Relaxed structures: Pm-3m SrTiO3(100) on I4/mmm Sr2TiO4(001)

5 cells of SrTiO3(100) on 5 of Sr2TiO4(001), with [01-2] along [2-10]; the film is strained by −0.5% and −0.5% in the plane and +0.5% along its normal. The learned potential PET-MAD placed the film on the substrate, for up to three pairs of terminations. DFT then relaxed up to 6 Å on each side of the interface, with the rest of the substrate held and the rest of the film rigid, and the same atoms of each slab alone.

The interface (135 O, 55 Sr and 40 Ti atoms), relaxed in r2SCAN+rVV10:
230
Lattice="3.8813 7.7626 0 -7.7626 3.8813 0 0 0 50.4" pbc="T T F"
O -3.888 3.88 6.842
O -0.007 3.88 6.842
O -3.888 7.762 6.842
O -0.007 7.762 6.842
O 3.874 7.762 6.842
Sr -1.936 1.946 7.008
Sr -5.817 5.828 7.008
Sr -1.936 5.828 7.008
Sr 1.946 5.828 7.008
Sr -1.936 9.709 7.008
Ti 0.002 0.004 8.782
O -3.884 1.941 8.794
O -0.003 1.942 8.794
O -5.825 3.882 8.795
Ti -3.879 3.885 8.782
O -1.944 3.882 8.795
Ti 0.002 3.885 8.782
O 1.937 3.883 8.795
O -3.884 5.823 8.794
O -0.003 5.823 8.794
Ti -3.879 7.767 8.782
O -1.944 7.764 8.795
Ti 0.002 7.767 8.782
O 1.937 7.764 8.795
O -3.884 9.704 8.794
Sr -1.939 1.944 10.64
Sr -5.82 5.825 10.64
Sr -1.939 5.825 10.64
Sr 1.942 5.825 10.64
Sr -1.939 9.706 10.64
O -3.886 3.882 10.795
O -0.005 3.882 10.795
O -3.886 7.764 10.795
O -0.005 7.763 10.795
O 3.876 7.763 10.795
O -1.941 1.941 13.108
O -5.822 5.822 13.108
O -1.941 5.822 13.108
O 1.941 5.822 13.108
O -1.941 9.703 13.108
Sr 0 0 13.267
Sr -3.881 3.881 13.267
Sr 0 3.881 13.267
Sr -3.881 7.763 13.267
Sr 0 7.763 13.267
O -3.881 1.941 15.097
Ti -1.941 1.941 15.097
O 0 1.941 15.097
O -5.822 3.881 15.097
O -1.941 3.881 15.097
O 1.941 3.881 15.097
Ti -5.822 5.822 15.097
O -3.881 5.822 15.097
Ti -1.941 5.822 15.097
O 0 5.822 15.097
Ti 1.941 5.822 15.097
O -1.941 7.763 15.097
O 1.941 7.763 15.097
O -3.881 9.703 15.097
Ti -1.941 9.703 15.097
Sr 0 0 16.928
Sr -3.881 3.881 16.928
Sr 0 3.881 16.928
Sr -3.881 7.763 16.928
Sr 0 7.763 16.928
O -1.941 1.941 17.087
O -5.822 5.822 17.087
O -1.941 5.822 17.087
O 1.941 5.822 17.087
O -1.941 9.703 17.087
O -7.675 3.901 19.345
O -0.088 7.747 19.336
O 0.014 3.881 19.409
O -3.843 4.035 19.427
O -3.923 7.616 19.418
Sr -1.858 1.928 19.574
Sr -5.946 5.821 19.568
Sr -1.806 5.82 19.566
Sr 1.868 5.837 19.568
Sr -1.929 9.703 19.555
Ti -3.892 7.756 21.241
O 1.943 7.763 21.223
O -3.871 1.997 21.293
Ti -3.85 3.888 21.256
O -3.875 9.649 21.302
O -0.001 1.949 21.412
O -5.777 3.897 21.437
O 0.019 5.817 21.396
O -1.984 7.736 21.417
Ti 3.831 7.744 21.427
Ti 0.055 7.766 21.431
O -1.966 3.916 21.515
Ti 0.017 3.893 21.546
O -5.776 7.738 21.531
O -3.887 5.826 21.723
O 3.772 7.717 23.234
O 0.059 7.818 23.225
Sr -1.89 9.7 23.157
Sr -5.847 5.596 23.29
Sr -1.975 6.013 23.331
O 0.02 3.899 23.394
Sr -1.861 2.045 23.479
Sr 1.927 5.748 23.526
O -3.975 3.527 23.765
O -3.685 8.163 23.835
Ti -4.167 3.312 25.59
Ti -3.47 8.42 25.644
O -1.762 9.814 25.676
O -0.266 1.277 25.809
O -2.893 1.586 25.806
O -5.31 4.816 25.764
O 0.592 6.561 25.807
O -2.158 7.007 25.798
O -4.545 10.12 25.835
O -2.454 4.365 25.9
O -5.015 7.409 26.059
Ti 2.081 7.814 26.072
Ti 1.187 2.396 26.241
Ti -0.955 5.474 26.202
O 0.144 3.935 26.401
Sr -0.714 8.363 27.629
Sr -2.906 11.151 27.671
O -4.168 3.217 27.847
Sr -3.749 5.87 27.825
Sr -1.569 2.759 27.887
Sr 1.799 5.136 27.922
O -1.075 5.729 27.949
O 2.087 7.82 27.859
O -3.295 8.563 27.864
O -6.45 5.97 27.969
O -2.976 1.595 29.817
Ti -4.166 3.174 29.788
O 0.14 3.934 29.767
O -2.552 4.322 29.815
O -4.934 7.425 29.797
Ti -3.331 8.585 29.785
O -1.8 9.76 29.823
O -4.512 10.159 29.823
O -0.283 1.234 29.923
O -5.28 4.718 29.944
Ti -1.031 5.512 29.917
Ti -6.473 6.249 29.921
O 0.554 6.632 29.901
O -2.205 7.033 29.941
Ti 2.074 7.824 29.919
Sr -1.417 2.772 31.812
O -4.134 3.16 31.812
Sr -6.851 3.548 31.812
Sr 1.688 5.101 31.812
O -1.029 5.489 31.812
Sr -3.746 5.877 31.812
O -6.463 6.265 31.812
O 2.076 7.817 31.812
Sr -0.641 8.206 31.812
O -3.358 8.594 31.812
O -0.253 1.219 33.774
O -2.97 1.607 33.774
Ti -4.134 3.16 33.774
O 0.136 3.936 33.774
O -2.581 4.324 33.774
O -5.298 4.712 33.774
Ti -1.029 5.489 33.774
Ti -6.463 6.265 33.774
O 0.524 6.653 33.774
O -2.193 7.041 33.774
O -4.91 7.429 33.774
Ti 2.076 7.817 33.774
Ti -3.358 8.594 33.774
O -1.805 9.758 33.774
O -4.522 10.146 33.774
Sr -1.417 2.772 35.735
O -4.134 3.16 35.735
Sr -6.851 3.548 35.735
Sr 1.688 5.101 35.735
O -1.029 5.489 35.735
Sr -3.746 5.877 35.735
O -6.463 6.265 35.735
O 2.076 7.817 35.735
Sr -0.641 8.206 35.735
O -3.358 8.594 35.735
O -0.253 1.219 37.697
O -2.97 1.607 37.697
Ti -4.134 3.16 37.697
O 0.136 3.936 37.697
O -2.581 4.324 37.697
O -5.298 4.712 37.697
Ti -1.029 5.489 37.697
Ti -6.463 6.265 37.697
O 0.524 6.653 37.697
O -2.193 7.041 37.697
O -4.91 7.429 37.697
Ti 2.076 7.817 37.697
Ti -3.358 8.594 37.697
O -1.805 9.758 37.697
O -4.522 10.146 37.697
Sr -1.412 2.775 39.599
O -4.136 3.157 39.638
Sr -6.845 3.551 39.599
Sr 1.693 5.104 39.599
O -1.03 5.486 39.638
Sr -3.74 5.88 39.599
O -6.464 6.262 39.638
O 2.075 7.814 39.638
Sr -0.635 8.209 39.599
O -3.359 8.591 39.638
O -0.253 1.216 41.61
O -2.971 1.604 41.61
O 0.134 3.933 41.61
O -2.582 4.321 41.61
O -5.3 4.71 41.61
O 0.523 6.65 41.61
O -2.195 7.038 41.61
O -4.911 7.426 41.61
O -1.806 9.755 41.61
O -4.524 10.143 41.61
Ti -4.125 3.165 41.654
Ti -1.02 5.494 41.654
Ti -6.454 6.27 41.654
Ti 2.085 7.823 41.654
Ti -3.349 8.599 41.654
Sr -1.408 2.778 43.36
Sr -6.842 3.554 43.36
Sr 1.697 5.107 43.36
Sr -3.737 5.883 43.36
Sr -0.632 8.212 43.36
O -4.137 3.154 43.563
O -1.032 5.483 43.563
O -6.466 6.26 43.563
O 2.073 7.812 43.563
O -3.361 8.588 43.563

The strained slab of Pm-3m SrTiO3(100) alone (75 O, 25 Sr and 25 Ti atoms), relaxed in r2SCAN+rVV10:
125
Lattice="3.8813 7.7626 0 -7.7626 3.8813 0 0 0 30.72" pbc="T T F"
O -0.194 1.218 6.57
O -2.911 1.603 6.571
O 0.194 3.932 6.57
O -2.523 4.323 6.57
O -5.24 4.709 6.57
O 0.582 6.652 6.57
O -2.135 7.037 6.57
O -4.852 7.428 6.569
O -1.747 9.757 6.569
O -4.463 10.143 6.57
Ti -4.18 3.175 6.654
Ti -1.075 5.503 6.654
Ti -6.509 6.279 6.653
Ti 2.03 7.832 6.654
Ti -3.404 8.608 6.653
Sr -1.425 2.781 8.394
Sr -6.859 3.557 8.393
Sr 1.68 5.109 8.393
Sr -3.753 5.886 8.393
Sr -0.649 8.214 8.392
O -4.109 3.162 8.5
O -1.004 5.491 8.5
O -6.437 6.267 8.5
O 2.101 7.82 8.5
O -3.332 8.596 8.499
O -0.231 1.22 10.463
O -2.949 1.611 10.463
Ti -4.139 3.171 10.475
O 0.156 3.94 10.463
O -2.561 4.325 10.463
O -5.278 4.716 10.463
Ti -1.034 5.5 10.475
Ti -6.467 6.276 10.475
O 0.545 6.654 10.463
O -2.172 7.045 10.463
O -4.889 7.43 10.463
Ti 2.071 7.829 10.475
Ti -3.362 8.605 10.475
O -1.784 9.759 10.463
O -4.501 10.15 10.463
Sr -1.405 2.777 12.407
O -4.122 3.165 12.407
Sr -6.839 3.554 12.407
Sr 1.7 5.106 12.407
O -1.017 5.494 12.407
Sr -3.734 5.882 12.407
O -6.451 6.271 12.407
O 2.088 7.823 12.407
Sr -0.629 8.211 12.407
O -3.346 8.599 12.407
O -0.241 1.225 14.369
O -2.958 1.613 14.369
Ti -4.122 3.165 14.369
O 0.147 3.942 14.369
O -2.57 4.33 14.369
O -5.287 4.718 14.369
Ti -1.017 5.494 14.369
Ti -6.451 6.271 14.369
O 0.535 6.659 14.369
O -2.182 7.047 14.369
O -4.898 7.435 14.369
Ti 2.088 7.823 14.369
Ti -3.346 8.599 14.369
O -1.793 9.764 14.369
O -4.51 10.152 14.369
Sr -1.405 2.777 16.33
O -4.122 3.165 16.33
Sr -6.839 3.554 16.33
Sr 1.7 5.106 16.33
O -1.017 5.494 16.33
Sr -3.734 5.882 16.33
O -6.451 6.271 16.33
O 2.088 7.823 16.33
Sr -0.629 8.211 16.33
O -3.346 8.599 16.33
O -0.241 1.225 18.292
O -2.958 1.613 18.292
Ti -4.122 3.165 18.292
O 0.147 3.942 18.292
O -2.57 4.33 18.292
O -5.287 4.718 18.292
Ti -1.017 5.494 18.292
Ti -6.451 6.271 18.292
O 0.535 6.659 18.292
O -2.182 7.047 18.292
O -4.898 7.435 18.292
Ti 2.088 7.823 18.292
Ti -3.346 8.599 18.292
O -1.793 9.764 18.292
O -4.51 10.152 18.292
Sr -1.4 2.781 20.194
O -4.124 3.162 20.233
Sr -6.834 3.557 20.194
Sr 1.705 5.109 20.194
O -1.019 5.491 20.233
Sr -3.729 5.886 20.194
O -6.452 6.267 20.233
O 2.086 7.82 20.233
Sr -0.624 8.215 20.194
O -3.347 8.596 20.233
O -0.242 1.222 22.205
O -2.959 1.61 22.205
Ti -4.114 3.171 22.249
O 0.146 3.939 22.205
O -2.57 4.327 22.205
O -5.288 4.715 22.205
Ti -1.009 5.5 22.249
Ti -6.442 6.276 22.249
O 0.535 6.656 22.205
O -2.183 7.044 22.205
O -4.899 7.432 22.205
Ti 2.096 7.828 22.249
Ti -3.337 8.605 22.249
O -1.794 9.761 22.205
O -4.512 10.149 22.205
Sr -1.396 2.783 23.955
Sr -6.83 3.56 23.955
Sr 1.709 5.112 23.955
Sr -3.725 5.888 23.955
Sr -0.62 8.217 23.955
O -4.125 3.16 24.158
O -1.02 5.489 24.158
O -6.454 6.265 24.158
O 2.085 7.817 24.158
O -3.349 8.594 24.158

The interface (135 O, 55 Sr and 40 Ti atoms), relaxed in r2SCAN+rVV10:
230
Lattice="3.8813 7.7626 0 -7.7626 3.8813 0 0 0 50.4" pbc="T T F"
O -3.888 3.88 6.891
O -0.007 3.88 6.891
O -3.888 7.762 6.891
O -0.007 7.762 6.891
O 3.874 7.762 6.891
Sr -1.936 1.946 7.058
Sr -5.817 5.828 7.058
Sr -1.936 5.828 7.058
Sr 1.946 5.828 7.058
Sr -1.936 9.709 7.058
Ti 0.002 0.004 8.831
O -3.884 1.941 8.843
O -0.003 1.942 8.843
O -5.825 3.882 8.845
Ti -3.879 3.885 8.831
O -1.944 3.882 8.845
Ti 0.002 3.885 8.831
O 1.937 3.883 8.845
O -3.884 5.823 8.843
O -0.003 5.823 8.843
Ti -3.879 7.767 8.831
O -1.944 7.764 8.845
Ti 0.002 7.767 8.831
O 1.937 7.764 8.845
O -3.884 9.704 8.843
Sr -1.939 1.944 10.69
Sr -5.82 5.825 10.69
Sr -1.939 5.825 10.69
Sr 1.942 5.825 10.69
Sr -1.939 9.706 10.69
O -3.886 3.882 10.844
O -0.005 3.882 10.844
O -3.886 7.764 10.844
O -0.005 7.763 10.844
O 3.876 7.763 10.844
O -1.941 1.941 13.157
O -5.822 5.822 13.157
O -1.941 5.822 13.157
O 1.941 5.822 13.157
O -1.941 9.703 13.157
Sr 0 0 13.316
Sr -3.881 3.881 13.316
Sr 0 3.881 13.316
Sr -3.881 7.763 13.316
Sr 0 7.763 13.316
O -3.881 1.941 15.147
Ti -1.941 1.941 15.147
O 0 1.941 15.147
O -5.822 3.881 15.147
O -1.941 3.881 15.147
O 1.941 3.881 15.147
Ti -5.822 5.822 15.147
O -3.881 5.822 15.147
Ti -1.941 5.822 15.147
O 0 5.822 15.147
Ti 1.941 5.822 15.147
O -1.941 7.763 15.147
O 1.941 7.763 15.147
O -3.881 9.703 15.147
Ti -1.941 9.703 15.147
Sr 0 0 16.978
Sr -3.881 3.881 16.978
Sr 0 3.881 16.978
Sr -3.881 7.763 16.978
Sr 0 7.763 16.978
O -1.941 1.941 17.136
O -5.822 5.822 17.136
O -1.941 5.822 17.136
O 1.941 5.822 17.136
O -1.941 9.703 17.136
O -3.88 3.841 19.429
O 0.043 3.88 19.436
O -3.908 7.77 19.433
O 0.007 7.792 19.441
O -3.877 11.639 19.484
Sr -1.973 1.961 19.601
Sr -1.944 5.823 19.583
Sr 1.935 5.786 19.599
Sr -5.791 5.851 19.602
Sr -1.912 9.686 19.602
O -3.874 1.938 21.425
Ti -7.75 3.883 21.388
O -1.906 3.887 21.372
Ti -0.012 3.924 21.447
O -3.865 5.795 21.363
O 0.007 5.848 21.392
O -5.816 7.763 21.425
O -1.96 7.758 21.388
Ti -0.049 7.754 21.45
O -0.026 1.941 21.496
O -5.814 3.91 21.497
Ti -3.832 3.899 21.467
Ti -3.867 7.707 21.474
O 1.945 7.73 21.502
O -3.845 9.699 21.507
Sr -2.014 1.712 23.243
Sr 2.134 5.777 23.212
Sr -1.871 9.913 23.25
Sr -1.907 5.805 23.304
Sr -6.06 5.916 23.278
O -3.665 3.818 23.378
O 0.075 4.07 23.393
O -3.953 7.532 23.39
O -0.195 7.844 23.405
O -7.747 3.879 23.491
O -1.828 5.788 25.819
O 0.703 2.554 25.884
O -5.076 3.257 25.899
O 1.401 8.284 25.89
O -4.305 9.025 25.906
Sr -7.665 3.846 26.003
Sr -2.32 3.176 26.109
Sr 0.785 5.243 26.095
Sr -4.418 6.323 26.069
Sr -1.248 8.374 26.051
Ti 0.547 2.626 27.803
Ti -4.973 3.424 27.787
O -0.671 4.209 27.779
O -3.392 4.636 27.776
O -0.244 6.927 27.782
O -2.962 7.357 27.787
Ti 1.335 8.131 27.806
Ti -4.158 8.936 27.796
O -1.02 1.534 27.897
O -3.757 1.903 27.874
O -6.069 4.986 27.912
Ti -1.822 5.787 27.855
O 2.433 6.582 27.912
O -5.699 7.725 27.872
O -2.619 10.041 27.94
O 0.521 2.695 29.817
Sr -2.214 3.038 29.848
O -4.898 3.447 29.826
Sr 0.932 5.386 29.847
O -1.818 5.78 29.77
Sr -4.56 6.171 29.847
O 1.271 8.125 29.819
Sr -1.426 8.531 29.845
O -4.162 8.866 29.827
Sr -7.634 3.837 29.858
O -1.04 1.512 31.761
O -3.757 1.9 31.761
Ti 0.513 2.677 31.761
Ti -4.921 3.453 31.761
O -0.652 4.229 31.761
O -3.369 4.617 31.761
O -6.086 5.006 31.761
Ti -1.816 5.782 31.761
O 2.453 6.558 31.761
O -0.264 6.946 31.761
O -2.98 7.334 31.761
O -5.697 7.723 31.761
Ti 1.289 8.111 31.761
Ti -4.145 8.887 31.761
O -2.592 10.051 31.761
O 0.513 2.677 33.722
Sr -2.204 3.065 33.722
O -4.921 3.453 33.722
Sr -7.638 3.841 33.722
Sr 0.901 5.394 33.722
O -1.816 5.782 33.722
Sr -4.533 6.17 33.722
O 1.289 8.111 33.722
Sr -1.428 8.499 33.722
O -4.145 8.887 33.722
O -1.04 1.512 35.684
O -3.757 1.9 35.684
Ti 0.513 2.677 35.684
Ti -4.921 3.453 35.684
O -0.652 4.229 35.684
O -3.369 4.617 35.684
O -6.086 5.006 35.684
Ti -1.816 5.782 35.684
O 2.453 6.558 35.684
O -0.264 6.946 35.684
O -2.98 7.334 35.684
O -5.697 7.723 35.684
Ti 1.289 8.111 35.684
Ti -4.145 8.887 35.684
O -2.592 10.051 35.684
O 0.513 2.677 37.645
Sr -2.204 3.065 37.645
O -4.921 3.453 37.645
Sr -7.638 3.841 37.645
Sr 0.901 5.394 37.645
O -1.816 5.782 37.645
Sr -4.533 6.17 37.645
O 1.289 8.111 37.645
Sr -1.428 8.499 37.645
O -4.145 8.887 37.645
O -1.028 1.501 39.591
O -3.748 1.893 39.589
Ti 0.495 2.689 39.573
Ti -4.939 3.465 39.573
O -0.643 4.222 39.589
O -3.357 4.606 39.591
O -6.076 4.998 39.589
Ti -1.834 5.794 39.573
O 2.462 6.55 39.589
O -0.252 6.935 39.591
O -2.971 7.327 39.589
O -5.685 7.711 39.591
Ti 1.271 8.123 39.573
Ti -4.163 8.899 39.573
O -2.58 10.04 39.591
O 0.526 2.672 41.546
O -4.908 3.448 41.546
O -1.803 5.777 41.546
O 1.302 8.105 41.546
O -4.131 8.882 41.546
Sr -2.224 3.071 41.643
Sr -7.657 3.847 41.643
Sr 0.881 5.399 41.643
Sr -4.552 6.176 41.643
Sr -1.447 8.504 41.643
Ti 0.453 2.679 43.391
Ti -4.981 3.455 43.391
Ti -1.876 5.784 43.391
Ti 1.229 8.113 43.391
Ti -4.204 8.889 43.391
O -0.99 1.511 43.489
O -3.709 1.897 43.483
O -0.604 4.225 43.483
O -3.318 4.616 43.489
O -6.038 5.002 43.483
O 2.501 6.554 43.483
O -0.214 6.945 43.489
O -2.932 7.33 43.483
O -5.647 7.721 43.489
O -2.542 10.05 43.489

The strained slab of Pm-3m SrTiO3(100) alone (75 O, 25 Sr and 25 Ti atoms), relaxed in r2SCAN+rVV10:
125
Lattice="3.8813 7.7626 0 -7.7626 3.8813 0 0 0 30.72" pbc="T T F"
O 0.525 2.673 6.559
O -4.908 3.449 6.559
O -1.803 5.778 6.559
O 1.302 8.107 6.559
O -4.132 8.883 6.559
Sr -2.192 3.064 6.763
Sr -7.625 3.84 6.763
Sr 0.913 5.393 6.763
Sr -4.521 6.169 6.763
Sr -1.415 8.498 6.763
O -1.027 1.509 8.515
O -3.744 1.897 8.515
Ti 0.525 2.676 8.471
Ti -4.909 3.452 8.471
O -0.639 4.226 8.515
O -3.356 4.614 8.515
O -6.073 5.002 8.515
Ti -1.804 5.78 8.471
O 2.466 6.555 8.515
O -0.251 6.943 8.515
O -2.968 7.331 8.515
O -5.685 7.719 8.515
Ti 1.301 8.109 8.471
Ti -4.133 8.886 8.471
O -2.579 10.048 8.515
O 0.525 2.674 10.48
Sr -2.191 3.064 10.524
O -4.909 3.45 10.48
Sr -7.625 3.84 10.524
Sr 0.914 5.393 10.524
O -1.804 5.779 10.48
Sr -4.519 6.169 10.524
O 1.301 8.107 10.48
Sr -1.414 8.498 10.524
O -4.133 8.884 10.48
O -1.027 1.51 12.428
O -3.744 1.898 12.428
Ti 0.525 2.675 12.428
Ti -4.909 3.451 12.428
O -0.639 4.227 12.428
O -3.356 4.615 12.428
O -6.073 5.003 12.428
Ti -1.804 5.78 12.428
O 2.466 6.556 12.428
O -0.251 6.944 12.428
O -2.968 7.332 12.428
O -5.685 7.72 12.428
Ti 1.301 8.108 12.428
Ti -4.132 8.885 12.428
O -2.58 10.049 12.428
O 0.525 2.675 14.39
Sr -2.192 3.063 14.39
O -4.909 3.451 14.39
Sr -7.626 3.839 14.39
Sr 0.913 5.391 14.39
O -1.804 5.78 14.39
Sr -4.521 6.168 14.39
O 1.301 8.108 14.39
Sr -1.415 8.497 14.39
O -4.132 8.885 14.39
O -1.027 1.51 16.351
O -3.744 1.898 16.351
Ti 0.525 2.675 16.351
Ti -4.909 3.451 16.351
O -0.639 4.227 16.351
O -3.356 4.615 16.351
O -6.073 5.003 16.351
Ti -1.804 5.78 16.351
O 2.466 6.556 16.351
O -0.251 6.944 16.351
O -2.968 7.332 16.351
O -5.685 7.72 16.351
Ti 1.301 8.108 16.351
Ti -4.132 8.885 16.351
O -2.58 10.049 16.351
O 0.525 2.675 18.313
Sr -2.192 3.063 18.313
O -4.909 3.451 18.313
Sr -7.626 3.839 18.313
Sr 0.913 5.391 18.313
O -1.804 5.78 18.313
Sr -4.521 6.168 18.313
O 1.301 8.108 18.313
Sr -1.415 8.497 18.313
O -4.132 8.885 18.313
Ti 0.507 2.687 20.24
Ti -4.926 3.463 20.24
Ti -1.821 5.792 20.24
Ti 1.284 8.121 20.24
Ti -4.15 8.897 20.24
O -1.015 1.499 20.259
O -3.735 1.891 20.257
O -0.63 4.219 20.257
O -3.344 4.604 20.259
O -6.064 4.996 20.257
O 2.475 6.548 20.257
O -0.239 6.933 20.259
O -2.959 7.324 20.257
O -5.673 7.709 20.259
O -2.568 10.038 20.259
O 0.539 2.669 22.213
O -4.895 3.446 22.213
O -1.79 5.774 22.213
O 1.315 8.103 22.213
O -4.119 8.88 22.213
Sr -2.211 3.068 22.311
Sr -7.645 3.845 22.311
Sr 0.894 5.397 22.311
Sr -4.54 6.173 22.311
Sr -1.435 8.502 22.311
Ti 0.466 2.677 24.059
Ti -4.968 3.453 24.059
Ti -1.863 5.782 24.059
Ti 1.242 8.111 24.059
Ti -4.192 8.887 24.059
O -0.977 1.509 24.157
O -3.696 1.894 24.151
O -0.591 4.223 24.151
O -3.306 4.614 24.157
O -6.025 4.999 24.151
O 2.514 6.552 24.151
O -0.201 6.943 24.157
O -2.92 7.328 24.151
O -5.635 7.719 24.157
O -2.53 10.048 24.157
